Relaxed crystal structures

ScIn4 (Cmmm), relaxed in r2SCAN:
{"group": "Cmmm", "cell": {"a": 4.506, "b": 23.245, "c": 4.459}, "sites": [["Sc", "4i", 0, 0.0957, 0], ["In", "4j", 0, 0.4039, 0.5], ["In", "2b", 0.5, 0, 0], ["In", "2d", 0, 0, 0.5], ["In", "4i", 0, 0.3066, 0], ["In", "4j", 0, 0.2001, 0.5]]}

ScIn3 (I4/mmm), relaxed in r2SCAN:
{"group": "I4/mmm", "cell": {"a": 4.368, "c": 19.111}, "sites": [["Sc", "4e", 0, 0, 0.1191], ["In", "4c", 0, 0.5, 0], ["In", "4d", 0, 0.5, 0.25], ["In", "4e", 0, 0, 0.3762]]}

ScIn5 (Fmmm), relaxed in r2SCAN:
{"group": "Fmmm", "cell": {"a": 6.232, "b": 6.321, "c": 29.362}, "sites": [["Sc", "8i", 0, 0, 0.0751], ["In", "8d", 0.25, 0, 0.25], ["In", "8e", 0.25, 0.25, 0], ["In", "8i", 0, 0, 0.4211], ["In", "16j", 0.25, 0.25, 0.1563]]}
